Relaxed point defects in CsK7Si8 (P4122)

Each is one defect in a periodic cell, named by the atoms that it adds and removes. Nearby atoms may have rearranged, and its site needn't be the most stable one. Unless it was free, the lattice is the bulk crystal's, which may come from another functional.

One Cs vacancy (Cs3K28Si32, charge -1), relaxed in r2SCAN+rVV10:
63
Lattice="10.5401 0 0 0 10.5401 0 0 0 17.4306" pbc="T T T"
K 5.268 1.171 0.022
K 0.007 4.224 0.02
K 5.264 6.381 0.035
K 0.019 9.453 0.018
Si 8.508 6.989 1.22
Si 2.005 1.698 1.307
Si 7.234 9.062 1.29
Si 3.289 3.747 1.498
K 9.285 1.308 2.212
Cs 6.841 3.749 2.202
K 3.828 9.206 2.153
K 1.286 6.621 2.318
Si 6.853 7.345 2.941
Si 1.511 3.305 3.05
Si 8.911 8.608 2.958
Si 3.568 2.016 3.135
K 1.035 0.006 4.409
K 6.314 10.481 4.382
K 4.425 5.411 4.511
K 9.135 5.439 4.595
Si 3.486 8.567 5.613
Si 8.907 1.871 5.682
Si 1.454 7.257 5.664
Si 6.872 3.183 5.777
K 1.341 3.885 6.429
K 8.924 8.917 6.535
K 3.888 1.336 6.64
Si 3.185 6.866 7.284
Si 7.263 1.452 7.403
Si 1.878 8.904 7.387
Si 8.567 3.484 7.458
K 5.441 9.132 8.471
K 5.413 4.424 8.554
K 0.014 1.028 8.665
K 10.483 6.313 8.686
Si 2.013 3.569 9.936
Si 3.304 1.512 10.017
Si 7.351 6.852 10.129
Si 8.608 8.912 10.107
K 6.62 1.285 10.751
K 9.205 3.825 10.918
Cs 3.747 6.841 10.867
K 1.312 9.284 10.859
Si 3.747 3.287 11.57
Si 1.697 2.005 11.762
Si 9.061 7.23 11.781
Si 6.99 8.504 11.846
K 4.223 0.01 13.047
K 1.172 5.267 13.045
K 6.379 5.264 13.035
K 9.451 0.019 13.05
Si 6.987 2.008 14.306
Si 9.033 3.301 14.393
Si 1.664 8.565 14.385
Si 3.706 7.276 14.518
Cs 3.717 3.718 15.249
K 9.206 6.662 15.213
K 1.273 1.273 15.25
K 6.662 9.206 15.289
Si 7.276 3.707 15.979
Si 8.563 1.665 16.116
Si 3.302 9.033 16.106
Si 2.007 6.986 16.191

One K vacancy (Cs4K27Si32, charge -1), relaxed in r2SCAN+rVV10:
63
Lattice="10.5401 0 0 0 10.5401 0 0 0 17.4306" pbc="T T T"
K 5.244 1.099 0.032
K 0.183 4.443 0.206
K 0.138 9.22 0.19
Si 8.412 7.049 1.198
Si 7.1 9.081 1.32
Si 1.965 1.534 1.352
Si 3.279 3.553 1.418
K 9.243 1.268 2.118
Cs 6.834 3.729 2.241
K 3.576 8.89 2.15
Si 6.709 7.288 2.865
Si 8.72 8.599 3.039
Si 3.612 1.863 3.082
Si 1.576 3.184 3.076
K 9.757 5.545 4.001
K 3.956 5.396 4.197
K 6.263 10.532 4.346
K 1.059 10.494 4.37
Si 8.877 1.991 5.669
Si 1.519 7.333 5.71
Si 3.578 8.59 5.702
Si 6.825 3.26 5.818
Cs 6.845 6.763 6.435
K 1.276 3.912 6.48
K 3.862 1.386 6.56
K 9.243 9.274 6.556
Si 3.254 6.829 7.289
Si 7.25 1.499 7.404
Si 8.524 3.561 7.485
Si 1.995 8.891 7.502
K 0.007 1.113 8.722
K 5.275 4.184 8.688
K 10.527 6.337 8.704
K 5.3 9.385 8.684
Si 3.297 1.516 10.031
Si 2 3.57 9.966
Si 8.584 8.899 10.039
Si 7.29 6.861 10.133
K 6.662 1.338 10.845
Cs 3.727 6.832 10.863
K 1.281 9.279 10.918
K 9.205 3.878 10.952
Si 3.72 3.277 11.609
Si 9.031 7.243 11.748
Si 1.681 1.991 11.776
Si 6.983 8.548 11.817
K 4.228 0.02 13.077
K 9.458 0.021 13.106
K 1.173 5.27 13.076
K 6.386 5.281 13.055
Si 7.008 2.03 14.32
Si 1.685 8.556 14.323
Si 9.065 3.322 14.434
Si 3.748 7.29 14.431
Cs 3.722 3.672 15.225
K 9.219 6.658 15.208
K 6.697 9.22 15.318
K 1.242 1.235 15.388
Si 7.278 3.729 15.998
Si 3.32 9.013 16.049
Si 8.566 1.689 16.149
Si 2.059 6.958 16.102
K 5.208 6.321 17.401

One Si vacancy (Cs4K28Si31, charge -2), relaxed in r2SCAN+rVV10:
63
Lattice="10.5401 0 0 0 10.5401 0 0 0 17.4306" pbc="T T T"
K 0.071 4.325 0.05
K 0.107 9.361 0.082
Si 2.019 1.706 1.203
Si 8.61 6.931 1.297
Si 7.316 8.988 1.332
Si 3.277 3.781 1.398
K 9.296 1.25 2.149
K 3.917 9.213 2.06
Cs 6.86 3.702 2.199
K 1.404 6.755 2.753
Si 6.854 7.241 2.919
Si 3.618 1.996 2.972
Si 1.561 3.268 2.997
Si 8.92 8.512 3.084
K 1.074 0.13 4.326
K 4.199 5.15 4.329
K 6.302 10.446 4.38
K 9.344 5.241 4.536
Si 3.383 8.561 5.392
Si 8.833 1.948 5.67
Si 6.75 3.214 5.811
Si 2.065 6.809 6.293
K 3.823 1.188 6.507
K 1.315 3.646 6.528
Cs 6.38 6.884 6.547
K 9.494 9.076 6.501
Si 7.221 1.464 7.391
Si 8.463 3.54 7.464
Si 2.207 8.883 7.516
K 10.502 1.074 8.685
K 5.223 4.03 8.679
K 10.454 6.297 8.708
K 5.344 9.552 8.763
Si 1.923 3.595 10.025
Si 3.24 1.574 10.05
Si 7.247 6.91 10.127
Si 8.55 8.944 10.054
Cs 3.645 6.818 10.482
K 1.293 9.298 10.816
K 6.639 1.403 10.901
K 9.16 3.906 10.934
Si 3.657 3.329 11.651
Si 1.645 1.997 11.82
Si 8.973 7.285 11.76
Si 6.921 8.583 11.819
K 4.166 0.004 13.038
K 1.161 5.338 13.028
K 6.281 5.351 13.015
K 9.445 0.031 13.057
Si 6.964 2.05 14.323
Si 9.016 3.346 14.378
Si 3.675 7.314 14.376
Si 1.627 8.603 14.367
Cs 3.699 3.747 15.229
K 9.21 6.685 15.216
K 1.247 1.296 15.276
K 6.673 9.244 15.279
Si 7.261 3.776 15.962
Si 3.321 9.029 16.031
Si 8.553 1.739 16.126
Si 2.039 6.982 16.119
K 5.288 1.188 17.41
K 5.265 6.395 17.427

One interstitial Cs atom (Cs5K28Si32, charge +1), relaxed in r2SCAN+rVV10:
65
Lattice="10.5401 0 0 0 10.5401 0 0 0 17.4306" pbc="T T T"
Si 1.998 1.987 1.132
Si 8.557 7.169 1.079
Si 7.28 9.22 1.233
Si 3.288 3.99 1.459
K 1.165 6.749 2.03
Cs 3.632 9.261 1.954
K 9.31 1.46 2.094
Cs 6.859 3.877 2.07
Si 9.042 8.774 2.829
Si 3.559 2.113 2.935
Si 7.02 7.495 2.88
Si 1.532 3.463 3.013
K 4.166 6.267 3.645
K 9.374 5.395 4.242
K 1.129 0.139 4.304
K 6.309 0.105 4.274
K 3.893 3.962 5.492
Si 1.529 7.277 5.576
Si 8.937 1.967 5.727
Si 6.964 3.309 5.699
Si 3.53 8.635 5.653
K 9.287 9.274 6.402
Cs 6.855 6.851 6.519
K 0.979 3.996 6.572
K 3.768 1.084 6.851
Si 3.286 6.775 7.148
Si 7.153 1.508 7.298
Si 8.464 3.517 7.543
Si 1.959 8.763 7.453
K 10.494 1.068 8.736
K 10.498 6.387 8.73
K 5.332 9.341 8.744
K 5.359 4.193 8.827
Si 2.032 3.583 9.842
Si 8.548 8.921 9.952
Si 3.303 1.522 10.058
Si 7.281 6.875 10.123
K 6.684 1.389 10.804
Cs 3.683 6.868 10.787
K 9.219 3.94 10.935
K 1.258 9.311 10.9
Si 3.651 3.319 11.605
Si 1.6 2.054 11.668
Si 9.034 7.314 11.694
Si 6.977 8.594 11.766
K 4.225 0.09 12.994
K 9.404 0.091 12.997
K 1.162 5.356 13.014
K 6.321 5.361 13.01
Si 6.958 2.123 14.24
Si 1.624 8.646 14.245
Si 9.009 3.406 14.296
Si 3.68 7.386 14.378
K 1.265 1.406 15.064
K 9.213 6.787 15.08
Cs 3.694 3.854 15.24
K 6.671 9.332 15.188
Si 7.273 3.829 15.899
Si 3.283 9.198 15.895
Si 8.556 1.784 16.03
Si 2.027 7.148 16.111
K 10.529 9.635 17.243
K 5.301 1.315 17.296
K 10.501 4.355 17.273
K 5.359 6.558 17.257

One interstitial K atom (Cs4K29Si32, charge +1), relaxed in r2SCAN+rVV10:
65
Lattice="10.5401 0 0 0 10.5401 0 0 0 17.4306" pbc="T T T"
K 0.019 4.277 0.015
Si 3.284 3.399 1.297
Si 8.502 7.042 1.287
Si 7.148 9.059 1.308
K 3.703 6.492 1.379
Si 1.802 1.567 1.538
K 9.178 1.228 2.225
Cs 6.792 3.677 2.163
K 3.906 9.586 2.182
K 0.914 6.99 2.621
Si 6.624 7.23 2.776
Si 1.508 3.522 2.938
Si 8.595 8.539 3.175
Si 3.413 2.076 3.283
K 9.289 5.174 4.419
K 1.024 0.067 4.507
K 6.269 0.055 4.466
K 4.161 5.15 4.549
Si 3.507 8.501 5.528
Si 8.888 1.977 5.701
Si 6.839 3.252 5.831
Si 1.451 7.243 5.807
K 1.339 3.876 6.504
Cs 6.832 6.862 6.474
K 3.884 1.321 6.691
K 9.272 9.276 6.662
Si 3.292 6.87 7.287
Si 7.271 1.518 7.435
Si 2.036 8.926 7.422
Si 8.546 3.573 7.489
K 5.328 4.21 8.737
K 0.044 6.325 8.749
K 5.326 9.382 8.742
K 0.045 1.136 8.754
Si 3.355 1.512 10.045
Si 2.07 3.569 9.958
Si 8.634 8.93 10.049
Si 7.365 6.879 10.115
K 6.729 1.339 10.842
K 9.273 3.873 10.931
Cs 3.789 6.845 10.892
K 1.354 9.287 10.877
Si 3.791 3.278 11.602
Si 9.106 7.259 11.728
Si 1.747 2.011 11.787
Si 7.045 8.542 11.822
K 4.245 0.029 13.05
K 9.582 0.044 13.033
K 6.474 5.237 12.955
K 1.254 5.27 13.018
Si 7.099 2.046 14.244
Si 9.168 3.296 14.366
Si 1.743 8.626 14.396
Si 3.763 7.319 14.51
Cs 3.814 3.739 15.146
K 9.358 6.684 15.076
K 6.757 9.354 15.142
K 1.387 1.314 15.391
Si 7.404 3.695 15.946
Si 8.659 1.652 16.062
Si 2.011 6.986 16.128
Si 3.359 9.008 16.175
K 5.982 6.505 16.791
K 5.402 1.168 17.284
K 10.5 9.437 17.401

One interstitial Si atom (Cs4K28Si33, charge +2), loosely relaxed in r2SCAN+rVV10:
65
Lattice="10.5401 0 0 0 10.5401 0 0 0 17.4306" pbc="T T T"
K 5.408 6.338 0.001
Si 1.962 2.336 0.705
Si 2.133 0.016 0.951
Si 8.535 6.877 1.292
Si 7.193 8.892 1.403
Si 3.604 3.762 1.502
K 9.507 1.082 2.115
Cs 7.055 3.553 2.181
K 1.271 6.765 2.203
Si 3.45 1.565 2.474
K 4.06 8.595 2.526
Si 1.661 3.075 2.945
Si 6.899 7.111 2.996
Si 8.89 8.465 3.076
K 9.448 5.223 4.415
K 1.108 10.323 4.393
K 6.431 10.484 4.387
K 4.287 5.229 4.494
Si 8.903 1.953 5.63
Si 1.648 7.199 5.674
Si 6.814 3.176 5.777
Si 3.672 8.529 5.77
K 1.348 3.867 6.563
Cs 6.887 6.783 6.607
K 9.286 9.233 6.588
K 3.902 1.286 6.655
Si 7.309 1.469 7.399
Si 8.527 3.556 7.411
Si 3.304 6.799 7.382
Si 1.984 8.82 7.455
K -0.001 1.108 8.691
K 0.008 6.333 8.725
K 5.29 4.166 8.752
K 5.315 9.363 8.761
Si 3.29 1.554 10.031
Si 1.986 3.603 9.952
Si 8.545 8.876 10.033
Si 7.307 6.816 10.19
K 6.655 1.331 10.83
K 9.172 3.867 10.84
K 1.258 9.299 10.87
Cs 3.714 6.878 10.998
Si 1.61 2 11.71
Si 3.651 3.294 11.651
Si 9.076 7.26 11.75
Si 6.993 8.513 11.858
K 9.375 0.042 12.998
K 1.081 5.238 13.03
K 6.361 5.234 12.984
K 4.16 0.11 13.059
Si 6.895 1.998 14.294
Si 8.924 3.301 14.29
Si 1.54 8.69 14.624
Si 3.726 7.686 14.784
K 1.168 1.436 15.004
K 9.069 6.653 15.061
Cs 3.722 3.889 15.216
K 6.655 9.23 15.232
Si 7.202 3.724 15.919
Si 8.527 1.723 16.074
Si 1.946 6.995 16.291
Si 2.965 9.144 16.552
K 10.026 9.303 17.171
K 5.462 1.045 17.34
K 10.23 4.412 17.271

One interstitial Si atom (Cs4K28Si33, charge +4), relaxed in r2SCAN+rVV10:
65
Lattice="10.5401 0 0 0 10.5401 0 0 0 17.4306" pbc="T T T"
K 4.873 6.284 0.131
K 4.671 0.969 0.239
Si 6.64 8.858 0.576
Si 8.41 7.309 0.86
Si 1.848 1.774 1.495
Si 3.238 3.751 1.488
Si 8.758 9.372 1.982
K 1.097 6.737 2.19
K 3.662 9.249 2.443
K 9.229 1.98 2.555
Cs 6.593 4.375 2.562
Si 6.964 8.079 2.748
Si 1.514 3.486 3.138
Si 3.509 2.128 3.226
K 6.262 0.378 4.42
K 1.022 0.203 4.481
K 3.903 5.315 4.572
K 9.512 5.275 4.686
Si 1.41 7.486 5.567
Si 3.544 8.651 5.656
Si 8.877 2.083 5.812
Si 6.842 3.393 5.897
Cs 6.701 6.94 6.46
K 3.847 1.417 6.694
K 1.372 3.909 6.705
K 9.156 9.385 6.661
Si 3.059 6.937 7.253
Si 1.898 9.043 7.365
Si 7.217 1.641 7.491
Si 8.521 3.681 7.58
K 10.508 6.445 8.672
K 5.209 9.432 8.676
K 10.528 1.18 8.767
K 5.234 4.232 8.757
Si 7.273 6.894 9.999
Si 8.588 8.907 9.988
Si 3.255 1.472 10.1
Si 2.103 3.589 10.071
K 6.688 1.347 10.783
K 9.275 3.968 10.827
Cs 3.648 6.832 10.79
K 1.27 9.263 10.77
Si 6.906 8.593 11.646
Si 8.926 7.238 11.725
Si 1.596 1.974 11.784
Si 3.734 3.13 11.788
K 6.279 5.335 12.734
K 4.247 10.35 12.92
K 1.263 5.19 13.026
K 9.555 10.369 13.012
Si 1.794 8.443 14.276
Si 3.743 7.046 14.433
K 6.597 8.513 14.838
Si 8.363 3.052 14.861
K 1.903 1.241 14.985
K 9.386 6.75 15.063
Si 7.046 1.154 15.187
Cs 4.354 3.69 15.315
Si 3.433 8.787 16.035
Si 9.435 1.36 16.069
Si 2.007 6.823 16.057
Si 7.578 2.647 17.095
Si 7.863 0.244 17.398
K 0.247 4.231 17.371
K 0.624 9.528 17.381

One interstitial Si atom (Cs4K28Si33, charge -2), relaxed in r2SCAN+rVV10:
65
Lattice="10.5401 0 0 0 10.5401 0 0 0 17.4306" pbc="T T T"
K 0.143 9.336 0.03
K 5.224 1.089 0.102
K 0.049 4.22 0.069
Si 3.826 5.587 0.934
Si 1.873 1.481 1.4
Si 8.66 7.012 1.404
Si 7.36 9.056 1.396
Si 2.944 3.611 1.627
Cs 6.613 3.894 2.026
K 3.921 8.798 2.005
K 9.116 1.347 2.164
K 1.206 6.581 2.562
Si 6.918 7.342 3.003
Si 3.562 1.902 3.118
Si 8.987 8.641 3.136
Si 1.358 3.009 3.269
K 4.131 5.26 4.332
K 1.098 10.424 4.348
K 6.275 10.489 4.347
K 9.27 5.148 4.405
Si 3.493 8.45 5.634
Si 8.831 1.918 5.744
Si 6.786 3.213 5.795
Si 1.452 7.176 5.836
K 3.803 1.293 6.53
K 1.272 3.838 6.584
Cs 6.778 6.799 6.551
K 9.245 9.238 6.56
Si 7.135 1.461 7.4
Si 3.243 6.817 7.383
Si 8.434 3.503 7.53
Si 1.964 8.868 7.468
K 10.506 1.11 8.743
K 5.215 4.218 8.729
K 5.214 9.377 8.739
K 10.504 6.331 8.772
Si 3.246 1.602 9.949
Si 1.974 3.676 9.963
Si 8.579 8.906 10.01
Si 7.27 6.883 10.145
K 6.664 1.373 10.791
K 1.306 9.311 10.84
K 9.184 3.9 11.005
Cs 3.737 6.899 11.051
Si 3.674 3.29 11.61
Si 1.629 2.02 11.69
Si 9.018 7.279 11.755
Si 6.989 8.597 11.798
K 4.286 0.155 13.024
K 1.224 5.246 13.089
K 6.406 5.328 13.104
K 9.594 10.522 13.052
Si 1.852 8.72 14.109
Si 7.139 2.109 14.188
Si 9.218 3.32 14.398
Si 3.56 7.093 14.607
K 6.74 9.417 15.15
K 9.685 6.763 15.249
K 1.359 1.195 15.284
Cs 3.786 3.652 15.369
Si 7.422 3.719 15.94
Si 8.645 1.642 16.036
Si 3.314 8.935 16.054
Si 2.385 6.719 16.746
K 6.084 6.71 16.798

One interstitial Si atom (Cs4K28Si33, charge +1, atomic moments summing to 0.4 μB), loosely relaxed in r2SCAN+rVV10:
65
Lattice="10.5401 0 0 0 10.5401 0 0 0 17.4306" pbc="T T T"
K 5.382 6.332 0.024
Si 1.979 2.353 0.689
Si 2.144 0.031 0.998
Si 8.554 6.873 1.298
Si 7.214 8.887 1.384
Si 3.605 3.783 1.569
K 9.555 1.102 2.072
Cs 7.04 3.528 2.183
K 1.332 6.783 2.153
K 4.111 8.654 2.547
Si 3.499 1.59 2.563
Si 1.676 3.13 2.943
Si 6.916 7.123 2.997
Si 8.909 8.473 3.067
K 6.438 10.506 4.346
K 9.474 5.214 4.383
K 1.14 10.319 4.36
K 4.285 5.236 4.495
Si 8.903 1.952 5.647
Si 1.643 7.194 5.688
Si 6.822 3.186 5.795
Si 3.675 8.506 5.788
K 1.347 3.849 6.533
K 3.905 1.281 6.596
Cs 6.888 6.78 6.597
K 9.299 9.236 6.552
Si 7.3 1.469 7.41
Si 8.535 3.55 7.432
Si 3.294 6.783 7.397
Si 1.987 8.816 7.468
K 0.005 1.093 8.698
K 0.008 6.326 8.723
K 5.278 4.163 8.753
K 5.306 9.366 8.761
Si 3.284 1.557 10.031
Si 1.979 3.607 9.957
Si 8.544 8.866 10.022
Si 7.282 6.818 10.183
K 6.642 1.326 10.844
K 9.178 3.871 10.853
K 1.25 9.292 10.891
Cs 3.709 6.884 11.024
Si 1.605 2.003 11.719
Si 3.643 3.298 11.653
Si 9.061 7.243 11.733
Si 6.99 8.514 11.852
K 9.377 0.04 13.011
K 6.327 5.24 13.011
K 4.131 0.106 13.098
K 1.103 5.26 13.062
Si 6.857 1.997 14.293
Si 8.907 3.28 14.282
Si 1.561 8.68 14.515
Si 3.735 7.64 14.794
K 1.151 1.402 15.078
K 9.068 6.655 15.057
Cs 3.699 3.891 15.244
K 6.637 9.233 15.254
Si 7.193 3.716 15.915
Si 8.497 1.699 16.055
Si 1.915 6.995 16.22
Si 2.898 9.171 16.483
K 10.049 9.287 17.151
K 10.254 4.387 17.26
K 5.413 1.049 17.352

One interstitial Si atom (Cs4K28Si33, charge +3, atomic moments summing to 0.4 μB), loosely relaxed in r2SCAN+rVV10:
65
Lattice="10.5401 0 0 0 10.5401 0 0 0 17.4306" pbc="T T T"
K 0.16 4.257 0.015
K 4.978 6.242 0.047
K 0.519 9.563 0.009
K 4.679 1.002 0.062
Si 7.813 0.354 0.469
Si 6.906 8.731 0.696
Si 8.646 7.199 1.14
Si 1.888 1.824 1.464
Si 3.266 3.795 1.503
K 1.344 6.743 2.177
Si 8.76 9.307 2.249
Cs 6.637 4.189 2.444
K 3.811 9.293 2.372
K 9.351 2.059 2.636
Si 6.958 7.91 2.89
Si 3.578 2.122 3.175
Si 1.593 3.491 3.181
K 1.096 0.19 4.427
K 6.317 0.387 4.391
K 4.07 5.355 4.533
K 9.468 5.384 4.549
Si 1.456 7.468 5.576
Si 3.576 8.661 5.642
Si 8.925 2.093 5.818
Si 6.884 3.406 5.863
K 1.371 3.961 6.647
Cs 6.732 6.934 6.551
K 9.185 9.395 6.595
K 3.877 1.441 6.664
Si 3.116 6.966 7.27
Si 1.918 9.059 7.34
Si 7.257 1.675 7.5
Si 8.556 3.721 7.544
K 0.004 1.174 8.743
K 10.539 6.416 8.677
K 5.222 9.435 8.704
K 5.241 4.218 8.761
Si 2.056 3.595 10.019
Si 8.544 8.805 9.953
Si 3.267 1.502 10.054
Si 7.244 6.785 10.076
K 1.291 9.244 10.71
K 9.245 3.901 10.847
K 6.653 1.313 10.866
Cs 3.678 6.79 10.858
Si 3.715 3.191 11.709
Si 8.939 7.19 11.735
Si 6.904 8.521 11.68
Si 1.617 1.976 11.758
K 9.552 10.36 12.811
K 1.143 5.202 13.044
K 6.351 5.22 12.972
K 4.154 10.448 12.959
Si 1.766 8.45 14.269
Si 3.74 7.094 14.486
Si 6.869 1.66 14.701
Si 8.947 2.949 14.921
K 6.502 8.911 14.905
K 1.446 1.199 15.029
K 9.28 6.914 15.167
Cs 3.89 3.647 15.278
Si 8.796 0.713 15.771
Si 1.961 6.846 16.061
Si 3.336 8.831 16.085
Si 7.487 2.664 16.793

One interstitial Si atom (Cs4K28Si33, charge -1, atomic moments summing to 0.4 μB), relaxed in r2SCAN+rVV10:
65
Lattice="10.5401 0 0 0 10.5401 0 0 0 17.4306" pbc="T T T"
K 0.153 9.35 0.042
K 5.247 1.109 0.11
K 0.034 4.249 0.054
Si 3.712 5.643 0.87
Si 1.871 1.487 1.384
Si 8.675 7.028 1.373
Si 7.363 9.068 1.368
Si 2.896 3.637 1.581
Cs 6.569 3.925 2.034
K 3.927 8.822 2.036
K 9.099 1.369 2.167
K 1.18 6.605 2.612
Si 6.934 7.349 2.974
Si 3.551 1.956 3.097
Si 8.985 8.656 3.111
Si 1.336 3.027 3.24
K 4.095 5.29 4.315
K 6.279 10.504 4.344
K 9.257 5.152 4.411
K 1.086 10.454 4.355
Si 3.48 8.468 5.635
Si 8.832 1.923 5.737
Si 6.786 3.218 5.791
Si 1.438 7.194 5.846
K 3.801 1.308 6.544
Cs 6.779 6.807 6.547
K 1.267 3.843 6.584
K 9.247 9.245 6.561
Si 7.141 1.467 7.399
Si 3.247 6.813 7.363
Si 8.439 3.51 7.523
Si 1.971 8.866 7.493
K 10.506 1.099 8.75
K 5.223 4.178 8.722
K 5.232 9.385 8.725
K 10.5 6.318 8.774
Si 3.275 1.543 10.006
Si 1.982 3.6 10.002
Si 8.585 8.907 10.028
Si 7.291 6.875 10.165
K 6.664 1.365 10.808
K 1.309 9.264 10.88
K 9.205 3.896 11.003
Cs 3.743 6.831 10.96
Si 3.699 3.254 11.643
Si 1.659 1.973 11.757
Si 9.023 7.287 11.784
Si 6.98 8.599 11.802
K 9.567 0 13.048
K 4.241 0.032 13.06
K 1.268 5.246 13.13
K 6.418 5.291 13.069
Si 7.134 2.091 14.205
Si 1.774 8.548 14.33
Si 9.215 3.309 14.395
Si 3.762 7.202 14.516
K 9.508 6.711 15.236
K 6.786 9.41 15.169
K 1.373 1.218 15.297
Cs 3.82 3.661 15.35
Si 8.664 1.63 16.037
Si 7.427 3.696 15.957
Si 3.407 8.99 16.061
Si 2.379 6.828 16.481
K 6.084 6.692 16.822

Cs in place of one Si atom (Cs5K28Si31, charge +1, atomic moments summing to 0.6 μB), relaxed in r2SCAN+rVV10:
64
Lattice="10.5401 0 0 0 10.5401 0 0 0 17.4306" pbc="T T T"
K 5.287 6.337 0.013
Si 8.535 7.001 1.223
Si 1.989 1.66 1.252
Si 7.227 9.045 1.284
Si 3.249 3.709 1.375
K 9.259 1.265 2.069
K 3.87 9.221 2.113
Cs 6.831 3.693 2.221
K 1.314 6.708 2.176
Si 1.469 3.318 2.929
Si 6.809 7.29 2.858
Si 8.836 8.58 3.039
Si 3.531 2.041 3.082
K 4.151 5.338 4.128
K 1.094 0.006 4.218
K 6.258 0.004 4.316
K 9.388 5.352 4.252
Si 8.651 2.137 5.488
Si 3.535 8.542 5.61
Si 1.488 7.296 5.676
Si 6.634 3.399 5.957
K 1.134 3.665 6.213
Cs 7.002 6.985 6.411
K 9.344 9.46 6.46
K 3.855 1.33 6.577
Si 7.259 1.544 7.362
Si 8.542 3.608 7.396
Si 1.991 8.902 7.368
Cs 3.792 5.777 7.777
K 10.345 6.356 8.642
K 10.513 1.193 8.712
K 5.305 9.54 8.718
K 5.898 3.811 9.268
Si 2.016 3.631 9.924
Si 3.344 1.598 10.042
Si 8.5 8.896 10.017
Si 7.156 6.897 10.118
K 1.202 9.35 10.769
K 6.739 1.207 11.042
K 9.29 3.886 10.983
Cs 3.67 7.033 11.181
Si 3.678 3.358 11.645
Si 1.654 2.053 11.718
Si 8.973 7.211 11.684
Si 6.959 8.535 11.856
K 4.155 0.077 13.124
K 1.123 5.297 13.124
K 6.386 5.276 13.126
K 9.474 10.487 13.12
Si 6.951 2 14.334
Si 1.706 8.545 14.347
Si 9.012 3.276 14.361
Si 3.75 7.288 14.619
Cs 3.725 3.733 15.25
K 9.17 6.67 15.207
K 1.28 1.294 15.255
K 6.628 9.216 15.316
Si 7.302 3.686 16.005
Si 8.574 1.633 16.081
Si 1.977 6.987 16.189
Si 3.245 9.053 16.153
K 5.27 1.176 17.423
K 10.521 4.225 17.391
K 10.521 9.437 17.392

Cs in place of one Si atom (Cs5K28Si31, charge +3), relaxed in r2SCAN+rVV10:
64
Lattice="10.5401 0 0 0 10.5401 0 0 0 17.4306" pbc="T T T"
K 5.332 6.318 -0.001
Si 1.99 1.632 1.279
Si 8.586 6.969 1.307
Si 7.349 9.034 1.333
Si 3.295 3.63 1.384
K 9.223 1.282 1.941
K 3.909 9.238 2.022
K 1.382 6.653 2.093
Cs 6.833 3.687 2.199
Si 1.5 3.32 2.944
Si 6.841 7.295 2.916
Si 3.519 1.982 3.14
Si 8.89 8.531 3.162
K 0.858 0.197 4.147
K 4.2 5.277 4.071
K 9.377 5.244 4.188
K 6.279 0.038 4.281
Si 8.611 2.147 5.477
Si 3.342 8.588 5.488
Si 1.336 7.339 5.613
Si 6.608 3.426 5.968
K 1.073 3.627 6.224
Cs 7.092 6.932 6.432
K 3.871 1.398 6.595
K 9.213 9.541 6.58
Si 1.898 8.928 7.241
Si 7.218 1.565 7.354
Si 8.525 3.608 7.397
Cs 3.849 5.66 7.725
K 10.278 6.306 8.701
K 10.457 1.221 8.817
K 5.37 9.597 8.774
K 5.965 3.815 9.347
Si 2.032 3.628 9.857
Si 3.338 1.576 10.022
Si 8.512 8.911 10.008
Si 7.13 6.933 10.085
K 1.169 9.369 10.907
K 9.297 3.883 11.047
K 6.741 1.233 11.102
Cs 3.658 7.036 11.196
Si 3.684 3.354 11.601
Si 1.648 2.089 11.686
Si 8.942 7.207 11.672
Si 6.952 8.559 11.834
K 4.163 0.087 13.132
K 1.13 5.296 13.146
K 6.399 5.294 13.142
K 9.445 10.497 13.16
Si 6.953 2.025 14.343
Si 9.025 3.281 14.364
Si 1.736 8.537 14.357
Si 3.787 7.284 14.611
K 1.292 1.289 15.249
Cs 3.741 3.721 15.227
K 9.186 6.669 15.226
K 6.655 9.219 15.303
Si 7.331 3.692 16.024
Si 8.588 1.628 16.068
Si 2.021 6.967 16.184
Si 3.278 9.043 16.153
K 5.317 1.175 17.386
K 0.007 4.205 17.365
K 0.034 9.41 17.384

Cs in place of one Si atom (Cs5K28Si31, charge -1), relaxed in r2SCAN+rVV10:
64
Lattice="10.5401 0 0 0 10.5401 0 0 0 17.4306" pbc="T T T"
K 5.278 1.166 0.024
K 5.276 6.35 0.03
Si 2.009 1.68 1.2
Si 8.555 7.004 1.194
Si 7.203 9.025 1.237
Si 3.244 3.75 1.37
K 9.288 1.267 2.148
K 3.872 9.206 2.132
Cs 6.834 3.702 2.273
K 1.311 6.744 2.297
Si 6.837 7.281 2.842
Si 1.485 3.29 2.925
Si 3.552 2.035 3.029
Si 8.851 8.597 2.987
K 4.105 5.353 4.199
K 9.435 5.379 4.335
K 1.156 10.433 4.268
K 6.21 10.469 4.353
Si 8.622 2.12 5.493
Si 3.536 8.486 5.543
Si 1.454 7.221 5.676
Si 6.599 3.367 5.966
K 1.16 3.602 6.245
Cs 6.959 6.968 6.422
K 9.392 9.396 6.388
K 3.804 1.22 6.557
Si 7.228 1.489 7.35
Si 8.505 3.567 7.413
Si 2.004 8.865 7.4
Cs 3.778 5.846 7.767
K 10.391 6.369 8.58
K 10.529 1.138 8.663
K 5.246 9.443 8.67
K 5.803 3.794 9.219
Si 2.06 3.61 9.969
Si 3.337 1.558 10.067
Si 8.499 8.87 10.053
Si 7.196 6.848 10.155
K 1.249 9.298 10.68
K 9.301 3.885 10.921
K 6.733 1.16 10.974
Cs 3.686 6.958 11.155
Si 1.651 2.01 11.74
Si 3.696 3.293 11.703
Si 9.012 7.2 11.714
Si 6.967 8.485 11.895
K 4.163 0.037 13.1
K 6.395 5.249 13.116
K 1.132 5.281 13.107
K 9.504 10.47 13.081
Si 6.977 1.982 14.326
Si 1.694 8.536 14.334
Si 9.024 3.279 14.37
Si 3.735 7.275 14.609
K 1.288 1.29 15.238
K 9.171 6.678 15.2
Cs 3.73 3.731 15.277
K 6.619 9.213 15.307
Si 7.299 3.673 16.003
Si 8.589 1.634 16.091
Si 3.244 9.055 16.131
Si 1.971 6.998 16.197
K 10.532 4.248 17.418
K 10.525 9.455 17.414
